Relaxed structures from a DFT study of these cases:
- the reaction Ga(CH3)2* + F* + CH4(g) → Ga(CH3)3* + HF(g) at a top Ga atom (originally bonded to 3 N and 3 F) on GaN(0001), with three F for every four top Ga atoms
- the reaction Ga(CH3)2* + F* + Al(CH3)3(g) → Ga(CH3)3* + AlF(CH3)2(g) at a top Ga atom (originally bonded to 3 N and 3 F) on GaN(0001), with three F for every four top Ga atoms
- a top Ga atom (originally bonded to 3 N and 3 F) carrying 2 CH3 (the surface has 2 F fewer) on GaN(0001), with three F for every four top Ga atoms
- a top Ga atom (originally bonded to 3 N and 3 F) carrying 3 CH3 (the surface has 3 F fewer) on GaN(0001), with three F for every four top Ga atoms

They can include metastable forms and reference structures, such as a clean host or a free molecule. Learned potentials proposed many of the starting structures, and made any amorphous part.

A slab (C3F9Ga64H21N64), relaxed in r2SCAN+rVV10 with the first 76 atoms held:
161
Lattice="12.7081 0 0 -6.3541 11.0056 0 0 0 30" pbc="T T F"
H 1.577 0.924 6
H 4.777 0.924 6
H 7.931 0.924 6
H 11.131 0.924 6
H 0 3.655 6
H 6.354 3.655 6
H -1.6 6.427 6
H 1.6 6.427 6
H 4.754 6.427 6
H 7.954 6.427 6
H -3.177 9.158 6
H 3.177 9.158 6
N 1.592 0.915 7.02
N 4.763 0.915 7.02
N 7.946 0.915 7.02
N 11.117 0.915 7.02
N 0 3.672 7.02
N 3.177 3.668 6.953
N 6.354 3.672 7.02
N 9.531 3.668 6.953
N -1.585 6.418 7.02
N 1.586 6.418 7.02
N 4.769 6.418 7.02
N 7.94 6.418 7.02
N -3.177 9.175 7.02
N 0 9.171 6.953
N 3.177 9.175 7.02
N 6.354 9.171 6.953
Ga 0 1.834 7.64
Ga 6.354 1.834 7.64
Ga 3.177 1.913 7.603
Ga 9.531 1.913 7.603
Ga -1.657 4.546 7.603
Ga 1.657 4.546 7.603
Ga 4.697 4.546 7.603
Ga 8.011 4.546 7.603
Ga -3.177 7.337 7.64
Ga 3.177 7.337 7.64
Ga 0 7.416 7.603
Ga 6.354 7.416 7.603
Ga -4.834 10.049 7.603
Ga -1.52 10.049 7.603
Ga 1.52 10.049 7.603
Ga 4.834 10.049 7.603
N 0 1.834 9.559
N 3.177 1.834 9.559
N 6.354 1.834 9.559
N 9.531 1.834 9.559
N -1.589 4.586 9.559
N 1.589 4.586 9.559
N 4.766 4.586 9.559
N 7.943 4.586 9.559
N -3.177 7.337 9.559
N 0 7.337 9.559
N 3.177 7.337 9.559
N 6.354 7.337 9.559
N -4.766 10.088 9.559
N -1.589 10.088 9.559
N 1.589 10.088 9.559
N 4.766 10.088 9.559
Ga 1.589 0.917 10.197
Ga 4.766 0.917 10.197
Ga 7.943 0.917 10.197
Ga 11.12 0.917 10.197
Ga 0 3.668 10.197
Ga 3.177 3.668 10.197
Ga 6.354 3.668 10.197
Ga 9.531 3.668 10.197
Ga -1.589 6.42 10.197
Ga 1.588 6.42 10.197
Ga 4.765 6.42 10.197
Ga 7.943 6.42 10.197
Ga -3.177 9.171 10.197
Ga 0 9.171 10.197
Ga 3.177 9.171 10.197
Ga 6.354 9.171 10.197
N 1.591 0.922 12.146
N 7.945 0.923 12.128
N 11.115 0.925 12.127
N -0.002 3.667 12.133
N 3.178 3.662 12.147
N 6.357 3.652 12.145
N 9.542 3.671 12.133
N -1.605 6.419 12.143
N 1.595 6.425 12.145
N 4.764 6.424 12.142
N 7.951 6.419 12.134
N -3.182 9.155 12.147
N -0.007 9.175 12.141
N 3.186 9.178 12.131
N 6.354 9.177 12.126
N 4.757 0.917 12.157
Ga 4.764 4.582 12.741
Ga 7.963 4.585 12.746
Ga -0.014 7.336 12.728
Ga 6.366 7.356 12.736
Ga -0.013 1.828 12.789
Ga 3.169 1.834 12.822
Ga 6.364 1.798 12.796
Ga 9.531 1.834 12.781
Ga -1.585 4.585 12.797
Ga 1.583 4.574 12.764
Ga -3.185 7.33 12.826
Ga 3.183 7.387 12.831
Ga -4.774 10.087 12.787
Ga -1.606 10.085 12.788
Ga 1.62 10.095 12.829
Ga 4.757 10.095 12.85
N 9.525 1.848 14.723
N -0.003 1.864 14.727
N -1.586 4.598 14.735
N 1.571 4.568 14.719
N 4.803 4.561 14.729
N 7.966 4.578 14.692
N -0.008 7.331 14.715
N 6.364 7.345 14.691
N -4.74 10.077 14.724
N 1.504 10.156 14.7
N 4.884 10.167 14.719
N 6.347 1.831 14.762
N 3.161 1.851 14.789
N 3.192 7.246 14.753
N -3.205 7.298 14.788
N -1.629 10.068 14.768
Ga 6.398 3.655 15.122
Ga 1.609 6.419 15.094
Ga 4.773 6.424 15.112
Ga 0.032 9.196 15.09
Ga 1.557 0.906 15.327
Ga 11.096 0.908 15.276
Ga 6.325 9.179 15.285
Ga 4.759 0.91 15.413
Ga 7.971 0.866 15.393
Ga -0.012 3.677 15.368
Ga 3.167 3.69 15.4
Ga 9.549 3.659 15.37
Ga -1.598 6.404 15.41
Ga 7.908 6.387 15.388
Ga -3.195 9.145 15.4
F 7.218 6.091 17.006
F 1.347 0.775 17.145
H -1.019 1.764 17.103
F 0.084 3.597 17.127
F 9.459 3.796 17.118
F 3.297 4.212 17.082
F -1.312 6.623 17.129
H 5.321 9.261 17.121
H 7.249 9.415 17.089
H 10.552 0.221 17.157
F 4.745 0.945 17.164
F 7.991 0.957 17.153
F -3.394 9.117 17.155
C 6.299 9.219 17.616
C 11.147 0.993 17.677
H 6.426 8.266 18.124
H 10.413 1.569 18.241
Ga 12.676 0.032 18.551
C 0.878 0.399 20.209
H -4.465 10.999 20.155
H 0.933 1.474 20.374
H -5.994 10.944 21.051

A slab (C3F9Ga64H21N64), relaxed in r2SCAN+rVV10 with the first 76 atoms held:
161
Lattice="12.7081 0 0 -6.3541 11.0056 0 0 0 30" pbc="T T F"
H 1.577 0.924 6
H 4.777 0.924 6
H 7.931 0.924 6
H 11.131 0.924 6
H 0 3.655 6
H 6.354 3.655 6
H -1.6 6.427 6
H 1.6 6.427 6
H 4.754 6.427 6
H 7.954 6.427 6
H -3.177 9.158 6
H 3.177 9.158 6
N 1.592 0.915 7.02
N 4.763 0.915 7.02
N 7.946 0.915 7.02
N 11.117 0.915 7.02
N 0 3.672 7.02
N 3.177 3.668 6.953
N 6.354 3.672 7.02
N 9.531 3.668 6.953
N -1.585 6.418 7.02
N 1.586 6.418 7.02
N 4.769 6.418 7.02
N 7.94 6.418 7.02
N -3.177 9.175 7.02
N 0 9.171 6.953
N 3.177 9.175 7.02
N 6.354 9.171 6.953
Ga 0 1.834 7.64
Ga 6.354 1.834 7.64
Ga 3.177 1.913 7.603
Ga 9.531 1.913 7.603
Ga -1.657 4.546 7.603
Ga 1.657 4.546 7.603
Ga 4.697 4.546 7.603
Ga 8.011 4.546 7.603
Ga -3.177 7.337 7.64
Ga 3.177 7.337 7.64
Ga 0 7.416 7.603
Ga 6.354 7.416 7.603
Ga -4.834 10.049 7.603
Ga -1.52 10.049 7.603
Ga 1.52 10.049 7.603
Ga 4.834 10.049 7.603
N 0 1.834 9.559
N 3.177 1.834 9.559
N 6.354 1.834 9.559
N 9.531 1.834 9.559
N -1.589 4.586 9.559
N 1.589 4.586 9.559
N 4.766 4.586 9.559
N 7.943 4.586 9.559
N -3.177 7.337 9.559
N 0 7.337 9.559
N 3.177 7.337 9.559
N 6.354 7.337 9.559
N -4.766 10.088 9.559
N -1.589 10.088 9.559
N 1.589 10.088 9.559
N 4.766 10.088 9.559
Ga 1.589 0.917 10.197
Ga 4.766 0.917 10.197
Ga 7.943 0.917 10.197
Ga 11.12 0.917 10.197
Ga 0 3.668 10.197
Ga 3.177 3.668 10.197
Ga 6.354 3.668 10.197
Ga 9.531 3.668 10.197
Ga -1.589 6.42 10.197
Ga 1.588 6.42 10.197
Ga 4.765 6.42 10.197
Ga 7.943 6.42 10.197
Ga -3.177 9.171 10.197
Ga 0 9.171 10.197
Ga 3.177 9.171 10.197
Ga 6.354 9.171 10.197
N 1.594 0.927 12.134
N 7.949 0.923 12.128
N 11.12 0.932 12.128
N -0.002 3.665 12.135
N 3.179 3.663 12.145
N 6.357 3.652 12.148
N 9.541 3.673 12.136
N -1.608 6.417 12.143
N 1.594 6.421 12.147
N 4.763 6.426 12.144
N 7.952 6.418 12.134
N -3.186 9.157 12.149
N -0.01 9.173 12.143
N 3.174 9.174 12.124
N 6.358 9.182 12.131
N 4.762 0.91 12.153
Ga 4.762 4.58 12.742
Ga -0.016 7.333 12.727
Ga 6.37 7.351 12.719
Ga 0.004 1.827 12.808
Ga 3.171 1.828 12.821
Ga 6.366 1.795 12.797
Ga 9.532 1.837 12.788
Ga -1.584 4.582 12.804
Ga 1.582 4.568 12.769
Ga 7.963 4.585 12.753
Ga -3.185 7.331 12.828
Ga 3.177 7.386 12.829
Ga -4.762 10.112 12.788
Ga -1.608 10.081 12.792
Ga 1.613 10.095 12.833
Ga 4.739 10.1 12.817
N 9.531 1.847 14.73
N 0.019 1.853 14.736
N -1.586 4.596 14.742
N 1.571 4.558 14.731
N 4.804 4.574 14.738
N 7.961 4.585 14.703
N -0.011 7.325 14.713
N 6.367 7.358 14.687
N -4.743 10.108 14.737
N 4.825 10.148 14.695
N 1.491 10.154 14.703
N 3.178 1.843 14.755
N 6.358 1.827 14.766
N 3.184 7.247 14.753
N -3.207 7.298 14.787
N -1.643 10.054 14.778
Ga 6.396 3.651 15.118
Ga 1.604 6.41 15.085
Ga 4.773 6.439 15.1
Ga 0.023 9.19 15.094
Ga 6.324 9.219 15.109
Ga 11.118 0.901 15.244
Ga 4.758 0.909 15.393
Ga 7.986 0.86 15.407
Ga -0.02 3.655 15.384
Ga 3.175 3.667 15.375
Ga 9.549 3.654 15.383
Ga -1.6 6.401 15.413
Ga 7.912 6.394 15.4
Ga -3.219 9.14 15.412
Ga 1.584 0.934 15.516
F 7.206 6.187 17.023
F 11.159 0.976 17.132
F 9.425 3.862 17.121
F 3.309 3.995 17.108
F -1.336 6.689 17.129
F 4.754 0.873 17.153
F 7.991 0.957 17.166
F 0.055 3.672 17.151
F -3.553 9.068 17.154
H 5.024 9.138 17.197
H 6.87 9.215 17.309
C 1.619 1.026 17.487
H 0.781 1.645 17.836
H 2.499 1.585 17.814
C 5.902 9.307 17.83
H 1.729 0.038 17.944
Ga 12.093 0.105 18.559
H 5.936 8.521 18.586
H -0.837 2.277 19.718
C 11.854 1.248 20.077
H 10.883 1.047 20.53
H -0.072 1.097 20.818

A slab (C3F9Ga64H21N64), relaxed in r2SCAN+rVV10 with the first 76 atoms held:
161
Lattice="12.7081 0 0 -6.3541 11.0056 0 0 0 30" pbc="T T F"
H 1.577 0.924 6
H 4.777 0.924 6
H 7.931 0.924 6
H 11.131 0.924 6
H 0 3.655 6
H 6.354 3.655 6
H -1.6 6.427 6
H 1.6 6.427 6
H 4.754 6.427 6
H 7.954 6.427 6
H -3.177 9.158 6
H 3.177 9.158 6
N 1.592 0.915 7.02
N 4.763 0.915 7.02
N 7.946 0.915 7.02
N 11.117 0.915 7.02
N 0 3.672 7.02
N 3.177 3.668 6.953
N 6.354 3.672 7.02
N 9.531 3.668 6.953
N -1.585 6.418 7.02
N 1.586 6.418 7.02
N 4.769 6.418 7.02
N 7.94 6.418 7.02
N -3.177 9.175 7.02
N 0 9.171 6.953
N 3.177 9.175 7.02
N 6.354 9.171 6.953
Ga 0 1.834 7.64
Ga 6.354 1.834 7.64
Ga 3.177 1.913 7.603
Ga 9.531 1.913 7.603
Ga -1.657 4.546 7.603
Ga 1.657 4.546 7.603
Ga 4.697 4.546 7.603
Ga 8.011 4.546 7.603
Ga -3.177 7.337 7.64
Ga 3.177 7.337 7.64
Ga 0 7.416 7.603
Ga 6.354 7.416 7.603
Ga -4.834 10.049 7.603
Ga -1.52 10.049 7.603
Ga 1.52 10.049 7.603
Ga 4.834 10.049 7.603
N 0 1.834 9.559
N 3.177 1.834 9.559
N 6.354 1.834 9.559
N 9.531 1.834 9.559
N -1.589 4.586 9.559
N 1.589 4.586 9.559
N 4.766 4.586 9.559
N 7.943 4.586 9.559
N -3.177 7.337 9.559
N 0 7.337 9.559
N 3.177 7.337 9.559
N 6.354 7.337 9.559
N -4.766 10.088 9.559
N -1.589 10.088 9.559
N 1.589 10.088 9.559
N 4.766 10.088 9.559
Ga 1.589 0.917 10.197
Ga 4.766 0.917 10.197
Ga 7.943 0.917 10.197
Ga 11.12 0.917 10.197
Ga 0 3.668 10.197
Ga 3.177 3.668 10.197
Ga 6.354 3.668 10.197
Ga 9.531 3.668 10.197
Ga -1.589 6.42 10.197
Ga 1.588 6.42 10.197
Ga 4.765 6.42 10.197
Ga 7.943 6.42 10.197
Ga -3.177 9.171 10.197
Ga 0 9.171 10.197
Ga 3.177 9.171 10.197
Ga 6.354 9.171 10.197
N 1.593 0.932 12.132
N 7.95 0.92 12.134
N 11.116 0.941 12.129
N 6.351 3.643 12.139
N -0.003 3.67 12.136
N 3.175 3.661 12.139
N 9.541 3.676 12.134
N -1.605 6.421 12.149
N 4.767 6.424 12.131
N 7.95 6.417 12.128
N -0.01 9.17 12.147
N 3.175 9.162 12.136
N 6.355 9.198 12.123
N 4.761 0.902 12.158
N 1.611 6.427 12.159
N -3.188 9.15 12.153
Ga 4.757 4.585 12.739
Ga 7.951 4.577 12.728
Ga -0.003 7.329 12.735
Ga 6.36 7.361 12.69
Ga 0.004 1.832 12.805
Ga 3.172 1.83 12.819
Ga 6.363 1.792 12.802
Ga 9.528 1.844 12.791
Ga -1.583 4.585 12.802
Ga 1.585 4.573 12.77
Ga -3.19 7.323 12.828
Ga -4.76 10.117 12.778
Ga -1.61 10.073 12.797
Ga 1.614 10.089 12.838
Ga 4.73 10.109 12.811
Ga 3.213 7.374 12.88
N 6.372 7.405 14.628
N 0.019 1.86 14.734
N 9.524 1.867 14.742
N -1.588 4.599 14.743
N 1.569 4.56 14.733
N 4.794 4.554 14.695
N 7.939 4.572 14.672
N 0.005 7.314 14.723
N -4.741 10.122 14.726
N 1.481 10.154 14.711
N 4.809 10.168 14.693
N 3.178 1.838 14.755
N 6.353 1.817 14.777
N 3.261 7.195 14.81
N -3.236 7.27 14.807
N -1.659 10.029 14.791
Ga 6.369 3.647 15.127
Ga 1.642 6.415 15.103
Ga 0.017 9.178 15.102
Ga 6.319 9.247 15.061
Ga 11.116 0.92 15.242
Ga 4.871 6.386 15.252
Ga 7.831 6.368 15.312
Ga 4.75 0.896 15.392
Ga 7.981 0.862 15.411
Ga -0.017 3.662 15.379
Ga 3.18 3.671 15.353
Ga 9.537 3.679 15.373
Ga -1.601 6.398 15.422
Ga -3.246 9.122 15.415
Ga 1.584 0.941 15.51
F 6.414 5.887 16.64
F 11.14 1.01 17.134
F 0.002 3.676 17.15
F 3.325 4.004 17.089
F 9.315 4.125 17.07
F -1.354 6.759 17.129
F -3.698 8.966 17.134
F 4.743 0.816 17.154
F 8.027 1.009 17.169
H 4.95 9.148 17.221
H 6.782 9.188 17.377
C 1.598 1.01 17.482
H 2.489 1.538 17.831
H 0.766 1.642 17.822
H 1.666 0.011 17.923
C 5.809 9.312 17.879
Ga 12.037 0.125 18.571
H 5.797 8.554 18.663
H -0.818 2.312 19.72
C 11.847 1.285 20.083
H 10.877 1.114 20.551
H -0.073 1.115 20.814

A slab (C3F9Ga64H21N64), relaxed in r2SCAN+rVV10 with the first 76 atoms held:
161
Lattice="12.7081 0 0 -6.3541 11.0056 0 0 0 30" pbc="T T F"
H 1.577 0.924 6
H 4.777 0.924 6
H 7.931 0.924 6
H 11.131 0.924 6
H 0 3.655 6
H 6.354 3.655 6
H -1.6 6.427 6
H 1.6 6.427 6
H 4.754 6.427 6
H 7.954 6.427 6
H -3.177 9.158 6
H 3.177 9.158 6
N 1.592 0.915 7.02
N 4.763 0.915 7.02
N 7.946 0.915 7.02
N 11.117 0.915 7.02
N 0 3.672 7.02
N 3.177 3.668 6.953
N 6.354 3.672 7.02
N 9.531 3.668 6.953
N -1.585 6.418 7.02
N 1.586 6.418 7.02
N 4.769 6.418 7.02
N 7.94 6.418 7.02
N -3.177 9.175 7.02
N 0 9.171 6.953
N 3.177 9.175 7.02
N 6.354 9.171 6.953
Ga 0 1.834 7.64
Ga 6.354 1.834 7.64
Ga 3.177 1.913 7.603
Ga 9.531 1.913 7.603
Ga -1.657 4.546 7.603
Ga 1.657 4.546 7.603
Ga 4.697 4.546 7.603
Ga 8.011 4.546 7.603
Ga -3.177 7.337 7.64
Ga 3.177 7.337 7.64
Ga 0 7.416 7.603
Ga 6.354 7.416 7.603
Ga -4.834 10.049 7.603
Ga -1.52 10.049 7.603
Ga 1.52 10.049 7.603
Ga 4.834 10.049 7.603
N 0 1.834 9.559
N 3.177 1.834 9.559
N 6.354 1.834 9.559
N 9.531 1.834 9.559
N -1.589 4.586 9.559
N 1.589 4.586 9.559
N 4.766 4.586 9.559
N 7.943 4.586 9.559
N -3.177 7.337 9.559
N 0 7.337 9.559
N 3.177 7.337 9.559
N 6.354 7.337 9.559
N -4.766 10.088 9.559
N -1.589 10.088 9.559
N 1.589 10.088 9.559
N 4.766 10.088 9.559
Ga 1.589 0.917 10.197
Ga 4.766 0.917 10.197
Ga 7.943 0.917 10.197
Ga 11.12 0.917 10.197
Ga 0 3.668 10.197
Ga 3.177 3.668 10.197
Ga 6.354 3.668 10.197
Ga 9.531 3.668 10.197
Ga -1.589 6.42 10.197
Ga 1.588 6.42 10.197
Ga 4.765 6.42 10.197
Ga 7.943 6.42 10.197
Ga -3.177 9.171 10.197
Ga 0 9.171 10.197
Ga 3.177 9.171 10.197
Ga 6.354 9.171 10.197
N 1.59 0.925 12.146
N 7.945 0.921 12.132
N 11.112 0.933 12.127
N 6.354 3.644 12.135
N -0.004 3.671 12.133
N 3.173 3.659 12.14
N 9.542 3.673 12.132
N -1.603 6.423 12.15
N 4.766 6.422 12.129
N 7.95 6.419 12.13
N -0.007 9.172 12.145
N 3.186 9.165 12.141
N 6.352 9.192 12.118
N 4.757 0.912 12.161
N 1.61 6.431 12.156
N -3.184 9.151 12.152
Ga 4.76 4.585 12.735
Ga 7.953 4.578 12.724
Ga -0.002 7.332 12.737
Ga 6.355 7.364 12.704
Ga -0.012 1.832 12.786
Ga 3.17 1.836 12.821
Ga 6.362 1.799 12.802
Ga 9.527 1.838 12.783
Ga -1.586 4.587 12.797
Ga 1.585 4.58 12.764
Ga -3.19 7.324 12.827
Ga -4.773 10.09 12.782
Ga -1.606 10.08 12.791
Ga 1.622 10.089 12.833
Ga 4.749 10.103 12.84
Ga 3.216 7.374 12.881
N 6.361 7.389 14.631
N -0.003 1.869 14.726
N 9.518 1.863 14.734
N 4.792 4.537 14.679
N -1.59 4.599 14.737
N 1.566 4.57 14.718
N 7.949 4.568 14.669
N 0.005 7.321 14.729
N -4.741 10.085 14.723
N 1.5 10.154 14.707
N 4.866 10.186 14.712
N 3.159 1.847 14.792
N 6.345 1.829 14.774
N 3.264 7.192 14.809
N -3.234 7.275 14.812
N -1.638 10.051 14.775
Ga 6.374 3.659 15.142
Ga 1.645 6.422 15.114
Ga 0.03 9.188 15.096
Ga 6.315 9.2 15.235
Ga 1.556 0.911 15.328
Ga 11.093 0.924 15.272
Ga 4.863 6.363 15.258
Ga 7.827 6.365 15.293
Ga 4.755 0.902 15.412
Ga 7.965 0.867 15.397
Ga -0.01 3.683 15.363
Ga 3.172 3.697 15.373
Ga 9.538 3.675 15.363
Ga -1.599 6.4 15.419
Ga -3.21 9.135 15.406
F 6.419 5.815 16.62
F 3.321 4.255 17.05
H 10.546 0.221 17.136
F 1.329 0.754 17.144
H -1.017 1.761 17.106
F 0.042 3.601 17.127
F 9.33 3.982 17.088
F -1.336 6.64 17.14
H 5.301 9.19 17.089
H 7.222 9.306 17.085
F 4.738 0.902 17.165
F 8.007 0.99 17.157
F -3.441 9.063 17.159
C 6.262 9.191 17.621
C 11.133 0.99 17.666
H 10.395 1.559 18.232
H 6.353 8.261 18.18
Ga 12.653 0.007 18.532
C 0.839 0.378 20.2
H -4.506 10.973 20.163
H 0.899 1.454 20.359
H -6.046 10.933 21.039

A slab (C3F9Ga64H21N64), relaxed in r2SCAN+rVV10 with the first 76 atoms held:
161
Lattice="12.7081 0 0 -6.3541 11.0056 0 0 0 30" pbc="T T F"
H 1.577 0.924 6
H 4.777 0.924 6
H 7.931 0.924 6
H 11.131 0.924 6
H 0 3.655 6
H 6.354 3.655 6
H -1.6 6.427 6
H 1.6 6.427 6
H 4.754 6.427 6
H 7.954 6.427 6
H -3.177 9.158 6
H 3.177 9.158 6
N 1.592 0.915 7.02
N 4.763 0.915 7.02
N 7.946 0.915 7.02
N 11.117 0.915 7.02
N 0 3.672 7.02
N 3.177 3.668 6.953
N 6.354 3.672 7.02
N 9.531 3.668 6.953
N -1.585 6.418 7.02
N 1.586 6.418 7.02
N 4.769 6.418 7.02
N 7.94 6.418 7.02
N -3.177 9.175 7.02
N 0 9.171 6.953
N 3.177 9.175 7.02
N 6.354 9.171 6.953
Ga 0 1.834 7.64
Ga 6.354 1.834 7.64
Ga 3.177 1.913 7.603
Ga 9.531 1.913 7.603
Ga -1.657 4.546 7.603
Ga 1.657 4.546 7.603
Ga 4.697 4.546 7.603
Ga 8.011 4.546 7.603
Ga -3.177 7.337 7.64
Ga 3.177 7.337 7.64
Ga 0 7.416 7.603
Ga 6.354 7.416 7.603
Ga -4.834 10.049 7.603
Ga -1.52 10.049 7.603
Ga 1.52 10.049 7.603
Ga 4.834 10.049 7.603
N 0 1.834 9.559
N 3.177 1.834 9.559
N 6.354 1.834 9.559
N 9.531 1.834 9.559
N -1.589 4.586 9.559
N 1.589 4.586 9.559
N 4.766 4.586 9.559
N 7.943 4.586 9.559
N -3.177 7.337 9.559
N 0 7.337 9.559
N 3.177 7.337 9.559
N 6.354 7.337 9.559
N -4.766 10.088 9.559
N -1.589 10.088 9.559
N 1.589 10.088 9.559
N 4.766 10.088 9.559
Ga 1.589 0.917 10.197
Ga 4.766 0.917 10.197
Ga 7.943 0.917 10.197
Ga 11.12 0.917 10.197
Ga 0 3.668 10.197
Ga 3.177 3.668 10.197
Ga 6.354 3.668 10.197
Ga 9.531 3.668 10.197
Ga -1.589 6.42 10.197
Ga 1.588 6.42 10.197
Ga 4.765 6.42 10.197
Ga 7.943 6.42 10.197
Ga -3.177 9.171 10.197
Ga 0 9.171 10.197
Ga 3.177 9.171 10.197
Ga 6.354 9.171 10.197
N 1.595 0.923 12.136
N 7.946 0.923 12.126
N 11.121 0.928 12.131
N -0.001 3.662 12.139
N 3.177 3.665 12.148
N 6.356 3.656 12.148
N 9.541 3.673 12.134
N -1.609 6.417 12.145
N 1.591 6.42 12.149
N 4.765 6.427 12.145
N 7.951 6.42 12.136
N -3.186 9.157 12.148
N -0.008 9.173 12.141
N 3.176 9.172 12.123
N 6.361 9.18 12.125
N 4.763 0.915 12.151
Ga 4.761 4.585 12.747
Ga -0.018 7.335 12.726
Ga 6.369 7.36 12.739
Ga 0.01 1.823 12.798
Ga 3.171 1.828 12.82
Ga 6.365 1.801 12.794
Ga 9.528 1.836 12.769
Ga -1.584 4.582 12.801
Ga 1.582 4.569 12.774
Ga 7.963 4.588 12.751
Ga -3.187 7.334 12.83
Ga 3.177 7.383 12.828
Ga -4.768 10.102 12.806
Ga -1.609 10.084 12.785
Ga 1.616 10.093 12.829
Ga 4.752 10.082 12.818
N 0.017 1.844 14.744
N 9.529 1.844 14.721
N -1.587 4.594 14.739
N 1.562 4.557 14.744
N 4.802 4.578 14.746
N 7.969 4.581 14.7
N 3.18 7.239 14.749
N -0.016 7.33 14.715
N 6.366 7.364 14.697
N -4.742 10.101 14.737
N 4.836 10.132 14.691
N 1.495 10.154 14.698
N 3.178 1.846 14.754
N 6.361 1.838 14.76
N -3.208 7.301 14.795
N -1.637 10.064 14.763
Ga 11.111 0.887 15.144
Ga 6.397 3.662 15.125
Ga 1.599 6.415 15.087
Ga 4.776 6.448 15.109
Ga 0.021 9.197 15.086
Ga 6.327 9.219 15.245
Ga 4.762 0.913 15.384
Ga 7.972 0.862 15.394
Ga -0.025 3.656 15.385
Ga 3.175 3.667 15.38
Ga 9.55 3.657 15.374
Ga -1.602 6.405 15.409
Ga 7.902 6.397 15.394
Ga -3.214 9.151 15.409
Ga 1.594 0.917 15.509
F 7.22 6.077 17.01
F 4.816 0.909 17.145
F -0.015 3.514 17.149
F 9.478 3.701 17.128
F 3.275 3.976 17.117
F -1.3 6.579 17.134
F 6.318 9.205 17.141
F 8.016 0.935 17.156
F -3.343 9.11 17.175
H 4.063 10.997 17.189
H 11.5 1.504 17.269
C 1.706 0.911 17.48
C 11.063 0.638 17.793
H 2.661 1.346 17.791
H -4.548 10.879 17.837
H 0.939 1.535 17.946
H 10.402 1.099 18.53
Ga 6.144 10.555 18.531
H -4.875 9.181 19.714
C 6.975 9.757 20.063
H 6.274 9.089 20.565
H -5.402 10.52 20.765
